Relaxed structures: Pna21 ZnCl2(010) on P4/nmm CaHBr(001)

2 cells of ZnCl2(010) on 5 of CaHBr(001), with [10-1] along [120]; the film is strained by +0.3% and −4.6% in the plane and +3.8% along its normal. The learned potential PET-MAD placed the film on the substrate, for up to three pairs of terminations. DFT then relaxed up to 6 Å on each side of the interface, with the rest of the substrate held and the rest of the film rigid, and the same atoms of each slab alone.

The interface (30 Br, 30 Ca, 40 Cl, 30 H and 20 Zn atoms), relaxed in r2SCAN+rVV10:
150
Lattice="3.8405 7.681 0 -7.681 3.8405 0 0 0 56" pbc="T T F"
Br -5.762 3.845 6.688
Br -1.922 3.845 6.688
Br 1.919 3.845 6.688
Br -1.922 7.685 6.688
Br 1.919 7.685 6.688
Ca -3.842 1.923 8.045
Ca -0.001 1.923 8.045
Ca -3.842 5.763 8.045
Ca -0.001 5.763 8.045
Ca -3.842 9.604 8.045
H -0.001 0.002 9.332
H -1.927 1.922 9.331
H -3.841 3.843 9.332
H -0.001 3.843 9.332
H -5.767 5.762 9.331
H -1.927 5.762 9.331
H 1.914 5.762 9.331
H -3.841 7.683 9.332
H -0.001 7.683 9.332
H -1.927 9.603 9.331
Ca -5.767 3.843 10.626
Ca -1.926 3.843 10.626
Ca 1.914 3.843 10.626
Ca -1.926 7.683 10.626
Ca 1.914 7.683 10.626
Br -3.841 1.92 11.926
Br 0 1.92 11.926
Br -3.84 5.761 11.926
Br 0 5.761 11.926
Br -3.841 9.601 11.926
Br -5.761 3.84 14.597
Br -1.92 3.841 14.597
Br 1.92 3.841 14.597
Br -1.92 7.681 14.597
Br 1.92 7.681 14.597
Ca -3.841 1.92 15.909
Ca 0 1.92 15.909
Ca -3.84 5.761 15.909
Ca 0 5.761 15.909
Ca -3.841 9.601 15.909
H 0 0 17.201
H -1.92 1.92 17.201
H -3.841 3.84 17.201
H 0 3.84 17.201
H -5.761 5.761 17.201
H -1.92 5.761 17.201
H 1.92 5.761 17.201
H -3.841 7.681 17.201
H 0 7.681 17.201
H -1.92 9.601 17.201
Ca -5.761 3.84 18.494
Ca -1.92 3.841 18.494
Ca 1.92 3.841 18.494
Ca -1.92 7.681 18.494
Ca 1.92 7.681 18.494
Br -3.841 1.92 19.806
Br 0 1.92 19.806
Br -3.84 5.761 19.806
Br 0 5.761 19.806
Br -3.841 9.601 19.806
Br -5.761 3.84 22.477
Br -1.92 3.841 22.477
Br 1.92 3.841 22.477
Br -1.92 7.681 22.477
Br 1.92 7.681 22.477
Ca 0.014 1.927 23.797
Ca 0.01 5.747 23.801
Ca -3.844 5.767 23.792
Ca -3.846 9.592 23.799
Ca 0.003 9.597 23.756
H -7.675 3.842 25.048
H -1.904 9.598 25.049
H -1.927 1.913 25.056
H -3.834 3.826 25.056
H 0.021 3.831 25.095
H 1.925 5.74 25.098
H -5.748 5.775 25.096
H -1.92 5.755 25.054
H -3.853 7.676 25.097
H 0.004 7.684 25.06
Ca -5.744 3.837 26.329
Ca -1.919 3.82 26.332
Ca -1.922 7.686 26.33
Ca 1.927 7.678 26.331
Ca -5.744 7.672 26.496
Br -0.042 5.779 27.645
Br -0.026 1.869 27.669
Br -3.777 5.699 27.695
Br -0.004 9.58 27.725
Br -3.771 9.657 27.659
Cl -5.62 7.744 29.813
Cl -1.744 3.346 30.479
Cl -5.62 4.467 30.931
Zn 0.275 4.485 30.88
Cl -0.317 6.681 31.032
Zn -3.59 3.712 31.639
Zn -5.714 5.75 32.781
Cl -3.239 5.861 32.866
Zn 0.46 7.675 32.88
Cl 2.713 7.976 32.866
Cl -0.576 9.694 32.915
Cl 0.838 3.781 33.07
Cl -5.823 4.604 34.771
Cl -0.087 6.59 34.815
Zn -2.105 5.567 34.874
Zn 3.656 7.46 34.869
Cl -3.945 9.031 34.929
Cl -2.079 3.309 34.986
Cl -3.042 6.188 36.836
Cl 2.719 8.108 36.836
Zn -1.071 2.687 36.903
Cl 1.059 3.488 36.882
Zn -2.991 8.448 36.903
Cl -0.861 9.248 36.882
Zn -4.269 2.676 38.805
Cl -2.082 3.316 38.826
Zn 1.491 4.597 38.805
Cl -4.002 9.077 38.826
Cl -5.658 4.466 38.866
Cl 0.103 6.387 38.866
Cl 1.063 3.505 40.748
Cl -0.857 9.266 40.748
Zn -5.225 5.559 40.807
Cl -3.039 6.196 40.79
Zn 0.535 7.479 40.807
Cl 2.721 8.116 40.79
Cl -5.658 4.45 42.731
Zn -2.026 5.569 42.713
Cl 0.103 6.37 42.731
Zn 3.734 7.489 42.713
Cl -2.083 3.309 42.78
Cl -4.003 9.07 42.78
Zn -1.131 2.685 44.744
Cl -3.015 6.175 44.662
Cl 2.746 8.095 44.662
Zn -3.051 8.445 44.744
Cl 0.953 3.607 44.789
Cl -0.967 9.368 44.789
Zn -4.398 2.857 46.698
Cl -2.127 3.209 46.708
Zn 1.363 4.777 46.698
Cl -4.047 8.97 46.708
Cl -5.733 4.655 46.759
Cl 0.028 6.575 46.759
Zn -4.92 6.034 48.381
Zn 0.841 7.954 48.381
Cl 1.071 3.623 48.651
Cl -0.85 9.384 48.651
Cl -3.033 5.735 49.257
Cl 2.728 7.655 49.257

The strained slab of Pna21 ZnCl2(010) alone (40 Cl and 20 Zn atoms), relaxed in r2SCAN+rVV10:
60
Lattice="3.8405 7.681 0 -7.681 3.8405 0 0 0 33.6" pbc="T T F"
Cl 1.619 3.818 6.764
Cl -1.837 3.236 8.019
Zn 0.23 4.378 8.271
Cl -5.584 4.531 8.495
Cl -0.302 6.61 8.485
Zn -3.624 3.637 9.224
Zn -5.679 5.748 10.383
Zn 0.41 7.605 10.354
Cl 2.675 7.92 10.411
Cl 0.94 3.834 10.453
Cl -3.222 5.828 10.465
Cl -0.632 9.624 10.485
Cl -5.874 4.598 12.34
Cl -0.084 6.568 12.344
Zn 3.603 7.43 12.414
Cl -2.027 3.271 12.539
Zn -2.082 5.533 12.457
Cl -3.955 9.002 12.519
Cl -3.038 6.153 14.415
Cl 2.723 8.073 14.415
Zn -1.067 2.652 14.482
Cl 1.063 3.452 14.461
Zn -2.988 8.412 14.482
Cl -0.857 9.213 14.461
Zn -4.266 2.641 16.384
Cl -2.079 3.281 16.405
Cl -5.654 4.431 16.445
Zn 1.495 4.561 16.384
Cl 0.107 6.351 16.445
Cl -3.999 9.042 16.405
Cl 1.067 3.47 18.327
Cl -0.854 9.231 18.327
Zn -5.222 5.523 18.386
Cl -3.036 6.16 18.369
Zn 0.539 7.443 18.386
Cl 2.725 8.081 18.369
Cl -5.654 4.415 20.31
Zn -2.023 5.534 20.292
Cl 0.106 6.335 20.31
Zn -3.943 11.294 20.292
Cl -2.08 3.273 20.359
Cl -4 9.034 20.359
Cl -3.011 6.139 22.241
Cl 2.749 8.059 22.241
Zn -1.127 2.649 22.322
Zn -3.047 8.41 22.322
Cl 0.956 3.572 22.368
Cl -0.964 9.332 22.368
Zn -4.395 2.821 24.277
Cl -2.123 3.173 24.287
Cl -5.73 4.62 24.338
Zn 1.366 4.742 24.277
Cl 0.031 6.54 24.338
Cl -4.043 8.934 24.287
Zn -4.916 5.998 25.96
Zn 0.844 7.918 25.96
Cl 1.074 3.588 26.23
Cl -0.846 9.348 26.23
Cl -3.029 5.699 26.836
Cl 2.731 7.619 26.836

The interface (30 Br, 30 Ca, 40 Cl, 30 H and 20 Zn atoms), relaxed in r2SCAN+rVV10:
150
Lattice="3.8405 7.681 0 -7.681 3.8405 0 0 0 56" pbc="T T F"
Br -5.762 3.845 6.819
Br -1.922 3.845 6.819
Br 1.919 3.845 6.819
Br -1.922 7.685 6.819
Br 1.919 7.685 6.819
Ca -3.842 1.923 8.176
Ca -0.001 1.923 8.176
Ca -3.842 5.763 8.176
Ca -0.001 5.763 8.176
Ca -3.842 9.604 8.176
H -0.001 0.002 9.463
H -1.927 1.922 9.462
H -3.841 3.843 9.463
H -0.001 3.843 9.463
H -5.767 5.762 9.462
H -1.927 5.762 9.462
H 1.914 5.762 9.462
H -3.841 7.683 9.463
H -0.001 7.683 9.463
H -1.927 9.603 9.462
Ca -5.767 3.843 10.757
Ca -1.926 3.843 10.757
Ca 1.914 3.843 10.757
Ca -1.926 7.683 10.757
Ca 1.914 7.683 10.757
Br -3.841 1.92 12.056
Br 0 1.92 12.056
Br -3.84 5.761 12.056
Br 0 5.761 12.056
Br -3.841 9.601 12.056
Br -5.761 3.84 14.728
Br -1.92 3.841 14.728
Br 1.92 3.841 14.728
Br -1.92 7.681 14.728
Br 1.92 7.681 14.728
Ca -3.841 1.92 16.039
Ca 0 1.92 16.039
Ca -3.84 5.761 16.039
Ca 0 5.761 16.039
Ca -3.841 9.601 16.039
H 0 0 17.332
H -1.92 1.92 17.332
H -3.841 3.84 17.332
H 0 3.84 17.332
H -5.761 5.761 17.332
H -1.92 5.761 17.332
H 1.92 5.761 17.332
H -3.841 7.681 17.332
H 0 7.681 17.332
H -1.92 9.601 17.332
Ca -5.761 3.84 18.625
Ca -1.92 3.841 18.625
Ca 1.92 3.841 18.625
Ca -1.92 7.681 18.625
Ca 1.92 7.681 18.625
Br -3.841 1.92 19.936
Br 0 1.92 19.936
Br -3.84 5.761 19.936
Br 0 5.761 19.936
Br -3.841 9.601 19.936
Br -5.761 3.84 22.608
Br -1.92 3.841 22.608
Br 1.92 3.841 22.608
Br -1.92 7.681 22.608
Br 1.92 7.681 22.608
Ca -0.015 1.908 23.924
Ca -3.845 5.761 23.877
Ca 0.007 5.766 23.929
Ca -3.85 9.611 23.935
Ca 0.008 9.588 23.927
H -1.925 1.897 25.23
H -0.006 3.831 25.182
H -3.849 3.855 25.182
H -5.758 5.76 25.192
H -1.942 5.755 25.18
H 1.916 5.776 25.23
H -3.843 7.661 25.179
H 0.018 7.674 25.229
H 3.819 7.686 25.234
H -1.915 9.599 25.173
Ca -5.761 3.842 26.456
Ca -1.945 3.838 26.453
Ca -5.756 7.681 26.453
Ca -1.918 7.667 26.452
Ca 1.909 7.672 26.648
Br -3.896 1.979 27.8
Br 0.026 1.975 27.812
Br -0.081 5.683 27.791
Br -3.767 9.534 27.762
Br -3.859 5.771 27.88
Cl 1.86 7.477 29.791
Zn -0.895 1.18 31.043
Cl -2.143 3.116 31.001
Cl -6.186 5.004 30.979
Cl -4.644 8.572 31.26
Zn -4.838 6.463 31.885
Zn -2.013 3.942 33.063
Cl -2.982 6.024 33.064
Cl -1.69 9.714 33.127
Zn -3.968 9.785 33.082
Cl 2.814 7.996 33.22
Cl 0.289 3.968 33.273
Cl -2.651 2.967 35.001
Zn -4.922 2.971 35.1
Cl -5.721 5.118 35.116
Cl 0.008 7.064 35.105
Cl -4.509 8.727 35.054
Zn 0.927 4.994 35.206
Zn 0.822 1.733 37.023
Cl 0.186 3.917 37.041
Zn -1.098 7.493 37.023
Cl -1.734 9.677 37.041
Cl -2.872 6.092 37.09
Cl 2.889 8.012 37.09
Cl -2.694 2.952 39.007
Cl -5.754 5.132 38.96
Zn -3.977 6.529 39.028
Cl 0.006 7.053 38.96
Zn 1.784 8.449 39.028
Cl -4.615 8.713 39.007
Zn -2.066 3.963 40.929
Zn -3.986 9.724 40.929
Cl 0.199 3.927 40.99
Cl -2.867 6.097 40.95
Cl 2.894 8.017 40.95
Cl -1.722 9.688 40.99
Zn -4.948 3.008 42.931
Cl -2.682 2.966 42.873
Zn 0.813 4.928 42.931
Cl -5.75 5.139 42.914
Cl 0.011 7.059 42.914
Cl -4.603 8.727 42.873
Zn 0.794 1.707 44.827
Zn -1.127 7.468 44.827
Cl 0.198 3.909 44.855
Cl -1.722 9.67 44.855
Cl -2.905 6.077 44.958
Cl 2.855 7.997 44.958
Cl -5.804 5.127 46.779
Cl -0.043 7.047 46.779
Cl -2.644 2.941 46.874
Zn -3.996 6.503 46.93
Zn 1.764 8.424 46.93
Cl -4.565 8.701 46.874
Zn -1.491 4.247 48.312
Zn -3.411 10.008 48.312
Cl -2.863 5.96 48.811
Cl 2.898 7.881 48.811
Cl 0.393 3.851 49.162
Cl -1.527 9.612 49.162

The strained slab of Pna21 ZnCl2(010) alone (40 Cl and 20 Zn atoms), relaxed in r2SCAN+rVV10:
60
Lattice="3.8405 7.681 0 -7.681 3.8405 0 0 0 33.6" pbc="T T F"
Cl 2.567 7.473 6.82
Zn -0.909 0.992 8.532
Cl -6.149 5.059 8.503
Cl -2.286 2.853 8.654
Cl -4.615 8.546 8.857
Zn -4.82 6.439 9.507
Zn -2.045 3.804 10.643
Cl -2.962 5.923 10.652
Cl 2.76 7.893 10.709
Zn -3.946 9.713 10.692
Cl -1.676 9.683 10.765
Cl 0.256 3.927 10.855
Cl -2.646 2.918 12.645
Zn -4.912 2.937 12.739
Cl -5.747 5.073 12.734
Cl 0.011 7.021 12.74
Cl -4.537 8.672 12.656
Zn 0.889 4.93 12.801
Zn 0.824 1.692 14.656
Cl 0.187 3.876 14.674
Cl -2.871 6.051 14.723
Zn -1.097 7.452 14.656
Cl 2.89 7.971 14.723
Cl -1.733 9.636 14.674
Cl -2.693 2.911 16.64
Cl -5.753 5.091 16.593
Cl 0.008 7.011 16.593
Cl -4.613 8.672 16.64
Zn -3.975 6.487 16.66
Zn 1.785 8.408 16.66
Zn -2.065 3.922 18.562
Cl 0.2 3.886 18.623
Cl -2.865 6.056 18.583
Cl 2.895 7.976 18.583
Cl -1.72 9.646 18.623
Zn -3.985 9.683 18.562
Cl -2.681 2.925 20.505
Cl -5.748 5.098 20.547
Cl 0.013 7.018 20.547
Cl -4.601 8.686 20.505
Zn -4.946 2.966 20.564
Zn 0.814 4.887 20.564
Zn 0.795 1.666 22.459
Cl 0.2 3.868 22.487
Zn -1.125 7.427 22.459
Cl -1.72 9.629 22.487
Cl -2.904 6.036 22.591
Cl 2.857 7.956 22.591
Cl -5.802 5.086 24.412
Cl -0.041 7.006 24.412
Cl -2.643 2.9 24.506
Cl -4.563 8.66 24.506
Zn -3.995 6.462 24.562
Zn 1.766 8.383 24.562
Zn -1.489 4.206 25.945
Zn -3.41 9.967 25.945
Cl -2.862 5.919 26.444
Cl 2.899 7.84 26.444
Cl 0.395 3.81 26.795
Cl -1.526 9.571 26.795
